Relaxed structures: MoSSe on GeS

In the stack, the two sheets are strained by up to about 3% to share a cell.

The stack (Ge8Mo7S15Se7), relaxed in r2SCAN+rVV10:
37
Lattice="5.7067 0 0 2.807 11.2742 0 0 0 23.1443" pbc="T T F"
Ge 5.235 2.603 6.999
Ge 1.654 5.422 6.998
Ge 3.788 8.241 6.999
Ge 5.917 11.055 6.991
S 5.454 0.22 7.301
S 1.873 3.037 7.28
S 3.999 5.857 7.281
S 6.131 8.668 7.297
S 2.618 0.203 9.305
S 4.727 3.042 9.326
S 6.856 5.848 9.329
S 3.287 8.673 9.33
Ge 2.377 2.59 9.592
Ge 4.496 5.433 9.607
Ge 6.648 8.24 9.619
Ge 3.073 11.063 9.62
Se 2.204 0.17 12.932
Se 5.057 1.778 12.927
Se 2.197 3.399 12.944
Se 5.049 4.994 12.941
Se 2.186 6.616 12.926
Se 5.022 8.221 12.93
Se 7.873 9.832 12.932
Mo 0.311 0.171 14.62
Mo 3.161 1.782 14.621
Mo 6.009 3.387 14.627
Mo 3.149 5.008 14.624
Mo 5.996 6.614 14.618
Mo 3.132 8.224 14.622
Mo 5.977 9.832 14.618
S 2.208 0.168 16.136
S 5.055 1.777 16.139
S 2.199 3.391 16.142
S 5.045 5.002 16.138
S 2.181 6.615 16.139
S 5.028 8.221 16.136
S 7.874 9.834 16.137
